Relaxed structures from a DFT study of F on O's site in a stack of orthorhombic Hf0.5Zr0.5O2 between TiN(111) electrodes with 5.6 more O per nm²

They can include metastable forms and reference structures, such as a clean host or a free molecule. Learned potentials proposed many of the starting structures, and made any amorphous part.

A periodic cell (FHf36N60O161Ti80Zr36), relaxed in r2SCAN:
374
Lattice="15.1531 0 0 0 10.5307 0 -0.4786 1.3889 25.1728" pbc="T T T"
Ti 1.742 2.52 0.026
Ti 7.718 2.54 0.006
Ti 4.689 2.585 0.017
Ti 9.21 5.11 0.029
Ti 12.316 5.264 0.013
Ti 1.718 7.802 0.042
Ti 7.749 7.821 0
Ti 10.755 7.832 0.022
Ti 4.674 7.86 0.013
Ti 3.19 10.386 0.049
Ti 9.211 10.362 0.031
Ti 3.225 5.143 0.073
N 13.8 0.859 1.048
N 12.272 3.473 0.996
N 1.689 0.793 1.13
N 4.706 0.807 1.118
N 7.718 0.797 1.121
N 10.739 0.791 1.088
N 0.207 3.459 1.075
N 6.213 3.453 1.111
N 10.768 6.037 1.069
N 1.674 6.054 1.118
N 4.709 6.093 1.142
N 7.72 6.063 1.115
N 13.806 6.11 1.112
N 0.16 8.724 1.077
N 6.219 8.714 1.106
N 9.244 8.657 1.15
N 12.292 8.738 1.081
N 3.209 3.422 1.169
N 9.21 3.396 1.156
N 3.195 8.685 1.173
Ti 12.298 1.715 2.244
Ti 13.814 4.332 2.242
Ti 0.147 1.688 2.276
Ti 3.186 1.688 2.307
Ti 6.216 1.696 2.304
Ti 9.249 1.674 2.29
Ti 1.685 4.318 2.299
Ti 4.72 4.315 2.329
Ti 7.714 4.301 2.312
Ti 10.752 4.296 2.265
Ti 9.248 6.945 2.296
Ti 0.143 6.964 2.293
Ti 3.212 6.968 2.328
Ti 6.218 6.959 2.311
Ti 12.294 6.972 2.291
Ti 1.687 9.59 2.305
Ti 4.71 9.576 2.32
Ti 7.729 9.565 2.308
Ti 10.756 9.578 2.281
Ti 13.798 9.616 2.258
N 1.671 2.572 3.539
N 10.769 2.563 3.521
N 13.798 2.583 3.503
N 0.158 5.212 3.525
N 9.243 5.181 3.542
N 12.288 5.207 3.507
N 1.671 7.842 3.547
N 10.774 7.823 3.533
N 13.804 7.847 3.521
N 9.247 10.444 3.541
N 0.158 10.478 3.525
N 12.286 10.483 3.5
N 7.737 2.547 3.562
N 4.71 2.557 3.563
N 3.195 5.207 3.557
N 6.219 5.191 3.564
N 4.713 7.834 3.581
N 7.733 7.812 3.565
N 3.198 10.473 3.561
N 6.218 10.45 3.555
Ti 12.292 3.464 4.749
Ti 1.666 0.834 4.798
Ti 4.707 0.802 4.818
Ti 7.735 0.769 4.793
Ti 10.772 0.806 4.768
Ti 13.797 0.816 4.751
Ti 6.237 3.426 4.809
Ti 9.255 3.449 4.786
Ti 0.152 3.467 4.764
Ti 3.19 3.452 4.798
Ti 7.727 6.048 4.817
Ti 1.668 6.096 4.795
Ti 4.711 6.072 4.815
Ti 10.759 6.066 4.774
Ti 13.804 6.075 4.773
Ti 0.154 8.73 4.775
Ti 3.2 8.723 4.811
Ti 6.23 8.693 4.827
Ti 9.256 8.694 4.776
Ti 12.305 8.729 4.759
N 12.283 1.72 5.934
N 10.769 4.346 5.92
N 1.669 4.351 5.949
N 12.292 6.979 5.946
N 10.772 9.615 5.927
N 13.778 9.604 5.938
N 0.149 1.698 5.961
N 3.196 1.729 5.998
N 6.234 1.659 5.982
N 9.27 1.662 5.969
N 4.703 4.312 5.977
N 7.749 4.274 6.024
N 13.785 4.338 5.96
N 6.211 6.908 6.048
N 9.26 6.924 5.979
N 0.167 6.963 5.979
N 3.193 7.003 5.983
N 7.763 9.536 5.998
N 1.687 9.641 5.977
N 4.712 9.603 6.017
Ti 1.683 2.617 7.046
Ti 10.788 2.632 7.029
Ti 13.791 2.592 7.045
Ti 3.174 5.245 7.045
Ti 12.226 5.217 7.022
Ti 10.785 7.886 7.026
Ti 13.804 7.874 7.046
Ti 12.252 10.496 7.026
Ti 7.754 2.474 7.098
Ti 4.733 2.605 7.088
Ti 6.211 5.092 7.114
Ti 0.161 5.199 7.061
Ti 9.286 5.177 7.082
Ti 7.751 7.786 7.094
Ti 1.698 7.895 7.062
Ti 4.691 7.882 7.113
Ti 0.114 10.464 7.056
Ti 3.166 10.517 7.093
Ti 6.262 10.456 7.082
Ti 9.263 10.451 7.081
O 1.487 0.904 8.287
O 10.77 0.879 8.252
O 3.184 3.52 8.274
O 12.306 3.51 8.309
O 1.628 6.148 8.332
O 10.765 6.157 8.268
O 12.309 8.776 8.288
O 3.18 8.813 8.351
O 7.682 0.614 8.484
O 13.916 0.803 8.515
O 6.368 3.302 8.508
O 9.377 3.276 8.518
O -0.039 3.434 8.539
O 4.572 5.919 8.515
O 7.546 5.888 8.524
O 13.977 6.064 8.536
O 6.383 8.496 8.54
O 9.37 8.52 8.509
O -0.038 8.703 8.555
F 3.793 0.944 9.063
Hf 5.815 1.524 9.806
Hf 0.435 1.755 9.803
Hf 13.444 4.404 9.779
Hf 0.441 7.003 9.793
Hf 8.011 9.445 9.842
Hf 13.436 9.661 9.774
Hf 8.01 4.155 9.854
Hf 5.869 6.781 9.893
Hf 10.581 1.921 9.996
Hf 3.284 4.538 10.034
Hf 10.559 7.174 10.022
Hf 3.249 9.745 10.174
O 12.062 5.767 10.609
O 12.05 11.053 10.623
O 1.826 3.126 10.653
O 9.238 5.717 10.714
O 1.796 8.359 10.706
O 4.586 3.086 10.781
O 11.99 3.227 10.836
O 4.607 8.336 10.838
O 11.993 8.5 10.811
O 9.281 11.035 10.762
O 7.209 2.518 10.863
O 6.652 5.161 10.917
O 1.874 5.833 10.872
O 6.626 10.442 10.857
O 1.837 11.101 10.905
O 7.207 7.816 10.954
O 14.482 3.172 11.143
O 14.47 8.424 11.15
O 14.521 11.052 11.147
O 14.543 5.8 11.169
O 9.418 8.608 11.19
O 9.452 3.276 11.259
O 4.414 5.883 11.251
O 4.418 11.127 11.367
Zr 13.012 1.885 12.14
Zr 3.056 2.061 12.097
Zr 10.837 4.668 12.081
Zr 3.061 7.311 12.134
Zr 10.829 9.985 12.06
Zr 0.869 4.51 12.183
Zr 13.016 7.176 12.154
Zr 0.841 9.768 12.206
O 10.648 6.784 12.265
Zr 8.41 1.674 12.394
Zr 5.44 4.29 12.417
Zr 8.441 6.981 12.414
Zr 5.463 9.577 12.446
O 1.632 3.025 13.448
O 6.859 3.079 13.426
O 11.802 3.173 13.398
O 12.385 5.609 13.373
O 7.066 5.729 13.423
O 2.102 5.81 13.45
O 11.883 8.51 13.415
O 7.008 10.977 13.418
O 12.274 10.954 13.417
O 1.633 8.299 13.476
O 6.887 8.347 13.452
O 2.092 11.066 13.467
O 4.294 2.623 13.708
O 4.311 7.893 13.721
O 9.59 10.513 13.671
O 9.646 5.175 13.764
O 14.177 2.41 13.882
O -0.21 5.033 13.94
O 14.185 7.675 13.879
O -0.262 10.329 13.908
O 9.191 2.543 14.074
O 4.695 5.205 14.092
O 9.197 7.838 14.12
O 4.689 10.453 14.138
Hf 10.886 1.575 14.61
Hf 10.92 6.839 14.564
Hf 0.7 1.537 14.717
Hf 5.808 1.594 14.725
Hf 3.008 4.204 14.664
Hf 8.08 4.216 14.71
Hf 13.235 4.153 14.665
Hf 0.7 6.798 14.716
Hf 5.838 6.855 14.728
Hf 2.999 9.472 14.689
Hf 8.086 9.501 14.725
Hf 13.22 9.461 14.694
O 12.18 5.578 15.849
O 11.839 2.935 15.9
O 11.831 8.204 15.899
O 12.173 10.837 15.925
O 1.735 2.92 15.968
O 6.766 2.975 15.986
O 2.08 5.556 15.977
O 7.122 5.602 15.971
O 1.737 8.182 15.988
O 6.78 8.244 15.999
O 2.066 10.821 15.998
O 7.119 10.882 15.969
O 9.819 6.331 16.334
O 9.803 1.051 16.37
O 4.102 3.685 16.41
O 14.233 8.932 16.438
O 4.099 8.953 16.433
O 14.838 1.013 16.463
O 4.77 1.105 16.512
O 9.129 3.716 16.459
O 14.214 3.66 16.453
O -0.302 6.285 16.46
O 4.773 6.369 16.491
O 9.127 9.008 16.482
Zr 8.179 1.936 17.236
Zr 13.182 1.911 17.218
Zr 10.815 4.576 17.154
Zr 8.211 7.188 17.245
Zr 13.194 7.195 17.186
Zr 10.8 9.832 17.224
Zr 3.103 1.935 17.291
Zr 0.712 4.544 17.268
Zr 5.731 4.572 17.268
Zr 3.114 7.195 17.285
Zr 0.707 9.813 17.305
Zr 5.741 9.834 17.262
O 12.179 5.841 18.411
O 11.814 3.209 18.458
O 7.122 5.891 18.526
O 11.842 8.473 18.465
O 7.13 11.142 18.523
O 12.172 11.115 18.528
O 1.747 3.248 18.58
O 6.798 3.259 18.568
O 2.069 5.87 18.568
O 1.763 8.513 18.595
O 6.783 8.519 18.585
O 2.06 11.151 18.589
O 14.243 2.523 18.934
O 9.766 5.192 18.861
O 14.243 7.832 18.927
O 9.184 2.538 18.969
O 4.14 2.579 19.022
O -0.328 5.184 18.976
O 4.703 5.195 18.991
O 4.149 7.838 19.02
O 9.203 7.821 18.956
O -0.321 10.44 19.034
O 9.781 10.441 18.961
O 4.712 10.461 18.994
Hf 13.147 4.258 19.695
Hf 10.885 6.894 19.716
Hf 0.692 1.662 19.822
Hf 5.807 1.657 19.769
Hf 10.83 1.652 19.768
Hf 3.079 4.286 19.845
Hf 8.195 4.294 19.784
Hf 0.686 6.915 19.776
Hf 5.81 6.923 19.782
Hf 3.12 9.539 19.847
Hf 8.161 9.53 19.801
Hf 13.154 9.513 19.764
O 12.158 5.589 20.921
O 11.834 2.965 21.032
O 11.81 8.241 21.026
O 7.094 5.57 21.075
O 7.098 10.847 21.072
O 12.187 10.916 21.135
O 1.694 2.97 21.171
O 6.758 2.975 21.172
O 2.059 5.615 21.162
O 1.674 8.243 21.189
O 6.796 8.206 21.203
O 2.112 10.865 21.172
O 14.203 3.633 21.342
O 9.696 6.238 21.273
O 9.223 3.611 21.424
O -0.359 6.336 21.41
O 4.711 6.282 21.413
O 14.156 8.96 21.424
O 9.718 11.509 21.394
O 4.739 11.554 21.421
O 4.115 3.639 21.546
O 9.21 8.873 21.463
O -0.318 11.542 21.522
O 4.126 8.873 21.553
Zr 8.188 1.925 22.237
Zr 10.809 9.803 22.227
Zr 3.141 1.917 22.272
Zr 13.265 2.057 22.337
Zr 10.835 4.671 22.284
Zr 3.116 7.099 22.323
Zr 8.221 7.082 22.289
Zr 0.597 9.796 22.269
Zr 0.457 4.688 22.368
Zr 5.683 4.68 22.388
Zr 5.683 9.917 22.39
Zr 13.263 7.246 22.516
O 11.708 6.244 23.311
O 14.068 5.477 23.617
O 11.845 3.193 23.726
O 7.012 5.832 23.748
O 11.85 8.764 23.725
O -0.283 3.02 23.819
O 9.54 5.32 23.769
O -0.25 8.401 23.815
O 7.181 11.017 23.769
O 5.728 3.196 23.901
O 1.466 5.72 23.895
O 4.223 5.713 23.86
O 5.723 8.48 23.926
O 1.236 10.92 23.921
O 4.226 10.964 23.86
O 13.328 11.153 23.881
O 8.664 2.857 23.984
O 2.738 2.98 23.979
O 8.729 8.198 23.971
O 2.724 8.283 23.973
O 10.236 10.9 23.952
Ti 13.397 4.012 25.079
Ti -0.338 6.63 25.105
Ti 13.319 9.24 25.103
Ti -0.282 11.892 25.142
Ti 11.788 11.879 25.147
Ti 10.19 3.926 25.158
Ti 5.697 6.603 25.169
Ti 5.728 11.863 25.155

A periodic cell (FHf36N60O161Ti80Zr36), relaxed in r2SCAN:
374
Lattice="15.1531 0 0 0 10.5307 0 -0.4786 1.3889 25.1728" pbc="T T T"
Ti 1.729 2.504 0.027
Ti 7.702 2.522 0.014
Ti 4.677 2.567 0.021
Ti 9.185 5.09 0.028
Ti 6.164 5.202 -0.002
Ti 12.296 5.256 0.007
Ti 1.707 7.782 0.04
Ti 4.662 7.845 0.016
Ti 7.736 7.803 0.005
Ti 10.742 7.818 0.015
Ti 9.196 10.347 0.034
Ti 3.181 10.375 0.049
Ti 3.215 5.131 0.072
N 13.782 0.846 1.046
N 12.258 3.461 0.991
N 1.675 0.78 1.128
N 4.69 0.792 1.126
N 7.702 0.781 1.128
N 10.727 0.777 1.09
N 0.193 3.445 1.071
N 6.199 3.435 1.117
N 1.659 6.04 1.117
N 7.704 6.046 1.121
N 10.751 6.021 1.066
N 4.697 6.076 1.145
N 13.791 6.093 1.108
N 0.146 8.71 1.067
N 6.206 8.697 1.113
N 12.276 8.723 1.075
N 3.196 3.405 1.169
N 9.195 3.376 1.158
N 9.225 8.641 1.153
N 3.182 8.67 1.173
Ti 12.286 1.694 2.246
Ti 13.796 4.325 2.232
Ti 13.78 9.61 2.248
Ti 0.13 1.671 2.27
Ti 3.167 1.671 2.314
Ti 6.197 1.673 2.315
Ti 9.235 1.655 2.292
Ti 1.673 4.307 2.295
Ti 4.706 4.3 2.334
Ti 7.699 4.282 2.321
Ti 10.733 4.28 2.26
Ti 0.127 6.944 2.289
Ti 3.197 6.949 2.33
Ti 6.204 6.937 2.314
Ti 9.236 6.925 2.292
Ti 12.284 6.954 2.293
Ti 1.676 9.579 2.302
Ti 4.696 9.562 2.327
Ti 7.708 9.551 2.321
Ti 10.735 9.566 2.28
N 10.754 2.547 3.517
N 1.655 2.562 3.535
N 13.783 2.572 3.494
N 0.143 5.199 3.523
N 9.231 5.155 3.543
N 12.275 5.19 3.502
N 1.654 7.832 3.537
N 10.76 7.808 3.527
N 13.788 7.835 3.51
N 9.227 10.426 3.55
N 0.139 10.463 3.52
N 12.268 10.466 3.498
N 4.691 2.539 3.572
N 7.713 2.526 3.572
N 3.182 5.188 3.563
N 6.201 5.159 3.579
N 4.702 7.821 3.577
N 7.719 7.794 3.566
N 6.198 10.428 3.574
N 3.18 10.457 3.568
Ti 13.779 0.813 4.744
Ti 12.276 3.449 4.747
Ti 1.64 0.822 4.79
Ti 4.688 0.799 4.827
Ti 7.729 0.76 4.786
Ti 10.75 0.794 4.774
Ti 0.13 3.444 4.75
Ti 3.183 3.438 4.814
Ti 6.202 3.386 4.844
Ti 9.243 3.412 4.79
Ti 7.71 6.03 4.806
Ti 10.746 6.05 4.771
Ti 1.661 6.097 4.791
Ti 4.693 6.085 4.805
Ti 13.79 6.067 4.772
Ti 0.126 8.702 4.761
Ti 3.18 8.706 4.817
Ti 9.249 8.661 4.779
Ti 12.292 8.713 4.754
Ti 6.221 8.646 4.852
N 0.128 1.702 5.947
N 12.267 1.707 5.92
N 10.757 4.326 5.931
N 12.272 6.971 5.936
N 10.755 9.596 5.931
N 13.765 9.582 5.938
N 6.192 1.642 5.988
N 9.248 1.648 5.97
N 3.154 1.721 5.957
N 7.73 4.224 6.037
N 1.639 4.348 5.951
N 4.68 4.256 6.033
N 13.775 4.318 5.962
N 6.212 6.872 6.026
N 9.268 6.896 5.954
N 0.157 6.972 5.966
N 3.184 6.987 5.957
N 1.654 9.627 5.976
N 7.721 9.52 6.05
N 4.687 9.559 6.057
Ti 1.663 2.602 7.042
Ti 10.773 2.591 7.023
Ti 12.223 5.218 7.023
Ti 10.771 7.864 7.027
Ti 0.085 10.487 7.035
Ti 12.244 10.495 7.025
Ti 7.713 2.394 7.129
Ti 13.764 2.557 7.051
Ti 6.204 5.097 7.107
Ti 0.134 5.231 7.052
Ti 9.261 5.177 7.074
Ti 3.147 5.263 7.05
Ti 7.773 7.682 7.095
Ti 4.682 7.781 7.113
Ti 13.786 7.833 7.051
Ti 1.722 7.877 7.056
Ti 6.217 10.474 7.113
Ti 9.258 10.458 7.089
Ti 3.135 10.582 7.127
Ti 4.638 2.428 7.23
O 1.446 0.872 8.282
O 10.77 0.863 8.252
O 12.303 3.509 8.308
O 3.085 3.599 8.257
O 10.756 6.149 8.272
O 1.607 6.165 8.324
O 3.188 8.79 8.288
O 12.313 8.777 8.277
O 7.681 5.75 8.443
O 7.709 0.568 8.495
O 13.87 0.789 8.46
O 9.365 3.245 8.511
O 6.354 3.281 8.507
O -0.048 3.434 8.517
O 13.96 6.075 8.516
O 6.48 8.161 8.528
O 9.357 8.516 8.533
O -0.047 8.708 8.527
O 4.562 5.901 8.554
O 3.905 1.181 8.829
F 5.468 10.081 9.096
Hf 5.786 1.521 9.832
Hf 0.504 1.816 9.814
Hf 13.452 4.427 9.779
Hf 0.49 7.076 9.818
Hf 13.451 9.676 9.761
Hf 8.027 4.156 9.862
Hf 7.979 9.447 9.879
Hf 10.61 1.934 9.997
Hf 3.3 4.561 10.038
Hf 5.817 6.815 9.971
Hf 10.554 7.182 10.028
Hf 3.408 9.942 10.003
O 12.068 5.782 10.612
O 12.099 11.069 10.62
O 1.835 3.187 10.664
O 9.236 5.725 10.738
O 1.861 8.472 10.674
O 9.329 11.038 10.733
O 4.577 3.085 10.801
O 12.01 3.25 10.839
O 12.005 8.509 10.798
O 1.97 0.664 10.86
O 7.16 2.599 10.919
O 6.639 5.182 10.88
O 1.907 5.894 10.868
O 4.613 8.376 10.863
O 7.186 7.849 10.999
O 14.497 3.204 11.138
O 14.569 5.833 11.145
O 14.498 8.455 11.147
O 6.806 10.584 11.104
O 14.604 11.081 11.091
O 9.466 3.265 11.245
O 9.418 8.62 11.187
O 4.4 5.898 11.313
Zr 13.034 1.902 12.136
Zr 3.115 2.086 12.1
Zr 10.836 4.678 12.082
Zr 13.035 7.194 12.148
Zr 3.081 7.392 12.105
Zr 0.934 9.836 12.149
Zr 10.848 10.001 12.051
Zr 0.896 4.549 12.184
Zr 8.346 1.632 12.345
O 10.653 6.803 12.272
Zr 5.48 4.301 12.423
Zr 8.45 7.019 12.441
Zr 5.464 9.658 12.45
O 1.647 3.048 13.438
O 11.81 3.182 13.388
O 12.401 5.619 13.357
O 7.083 5.738 13.405
O 2.125 5.841 13.437
O 1.642 8.338 13.437
O 11.909 8.527 13.405
O 12.288 10.973 13.409
O 6.845 3.095 13.468
O 6.904 8.372 13.475
O 2.096 11.098 13.463
O 7.039 11.013 13.555
O 4.299 2.645 13.737
O 4.311 7.925 13.735
O 9.613 10.498 13.662
O 9.671 5.181 13.781
O 14.187 2.432 13.877
O -0.193 5.051 13.938
O 14.195 7.682 13.883
O -0.249 10.351 13.86
O 9.181 2.533 14.024
O 4.723 5.218 14.098
O 9.21 7.849 14.149
O 4.685 10.51 14.141
Hf 10.875 1.588 14.583
Hf 10.939 6.856 14.56
Hf 0.71 1.557 14.702
Hf 3.028 4.228 14.652
Hf 8.103 4.211 14.708
Hf 13.246 4.168 14.654
Hf 0.721 6.824 14.7
Hf 5.852 6.878 14.72
Hf 3.013 9.495 14.671
Hf 13.251 9.485 14.675
Hf 5.81 1.625 14.773
Hf 8.096 9.525 14.758
O 12.2 5.597 15.841
O 11.844 2.95 15.885
O 11.844 8.224 15.891
O 12.187 10.855 15.911
O 1.739 2.95 15.959
O 6.789 2.989 16.02
O 2.101 5.585 15.971
O 7.142 5.613 15.962
O 1.747 8.21 15.965
O 6.79 8.251 16.015
O 2.079 10.851 15.99
O 7.12 10.883 16.039
O 9.843 6.341 16.346
O -0.307 1.024 16.449
O 9.803 1.05 16.351
O 4.116 3.696 16.413
O 14.244 8.949 16.434
O 4.105 8.971 16.431
O 9.154 3.708 16.451
O 14.219 3.677 16.451
O -0.281 6.304 16.454
O 4.792 6.384 16.497
O 9.139 9.011 16.511
O 4.777 1.115 16.555
Zr 10.83 4.585 17.142
Zr 13.185 1.923 17.196
Zr 0.726 4.562 17.249
Zr 8.225 7.194 17.245
Zr 13.204 7.206 17.171
Zr 10.824 9.844 17.208
Zr 8.19 1.932 17.255
Zr 3.1 1.955 17.285
Zr 5.751 4.586 17.265
Zr 3.123 7.21 17.266
Zr 0.722 9.83 17.29
Zr 5.742 9.835 17.288
O 11.822 3.21 18.449
O 12.195 5.845 18.405
O 7.134 5.895 18.527
O 11.847 8.474 18.457
O 12.187 11.117 18.514
O 1.748 3.256 18.573
O 6.804 3.267 18.585
O 2.084 5.876 18.562
O 1.767 8.516 18.58
O 6.793 8.523 18.6
O 7.143 11.15 18.563
O 2.07 11.156 18.586
O 14.244 2.524 18.93
O 9.78 5.191 18.862
O 14.247 7.833 18.925
O 9.195 2.544 18.981
O 4.136 2.58 19.036
O -0.314 5.187 18.972
O 4.717 5.198 18.998
O 4.155 7.843 19.016
O 9.204 7.82 18.976
O -0.307 10.441 19.03
O 9.795 10.447 18.956
O 4.725 10.462 19.03
Hf 13.157 4.262 19.681
Hf 10.892 6.894 19.706
Hf 13.165 9.515 19.75
Hf 0.695 1.668 19.813
Hf 5.808 1.667 19.782
Hf 10.846 1.653 19.758
Hf 3.085 4.292 19.836
Hf 8.206 4.301 19.787
Hf 0.695 6.918 19.761
Hf 5.815 6.925 19.78
Hf 3.118 9.54 19.841
Hf 8.173 9.541 19.802
O 12.172 5.596 20.92
O 11.837 2.974 21.027
O 11.813 8.245 21.018
O 7.102 5.575 21.078
O 7.11 10.849 21.095
O 12.199 10.924 21.123
O 1.695 2.978 21.167
O 6.761 2.981 21.19
O 2.067 5.623 21.162
O 1.678 8.248 21.179
O 6.795 8.212 21.213
O 2.119 10.871 21.174
O 14.204 3.636 21.338
O 9.706 6.24 21.277
O 9.223 3.616 21.438
O -0.351 6.342 21.405
O 4.726 6.287 21.422
O 14.155 8.965 21.422
O 9.733 11.515 21.39
O 4.754 11.566 21.447
O 4.115 3.648 21.548
O 9.212 8.88 21.477
O -0.311 11.546 21.52
O 4.124 8.877 21.555
Zr 8.197 1.921 22.235
Zr 10.818 9.809 22.217
Zr 3.143 1.926 22.265
Zr 13.267 2.056 22.326
Zr 10.843 4.672 22.276
Zr 3.126 7.108 22.312
Zr 8.222 7.088 22.279
Zr 0.598 9.798 22.261
Zr 0.459 4.693 22.357
Zr 5.689 4.675 22.388
Zr 5.687 9.915 22.393
Zr 13.261 7.243 22.497
O 11.707 6.249 23.304
O 14.06 5.475 23.61
O 11.835 3.186 23.722
O 11.843 8.765 23.716
O -0.292 3.013 23.815
O 9.557 5.307 23.783
O 7.015 5.818 23.757
O -0.259 8.391 23.81
O 7.169 11.002 23.786
O 5.714 3.187 23.908
O 1.451 5.697 23.907
O 4.217 5.705 23.866
O 5.711 8.468 23.931
O 1.222 10.902 23.928
O 4.216 10.951 23.872
O 13.314 11.152 23.876
O 8.647 2.847 23.993
O 2.727 2.967 23.98
O 8.71 8.183 23.978
O 2.713 8.27 23.972
O 10.215 10.889 23.951
Ti 13.387 3.991 25.075
Ti -0.348 6.622 25.099
Ti 13.306 9.212 25.097
Ti -0.3 11.887 25.138
Ti 11.772 11.869 25.14
Ti 10.176 3.906 25.159
Ti 5.714 11.849 25.16
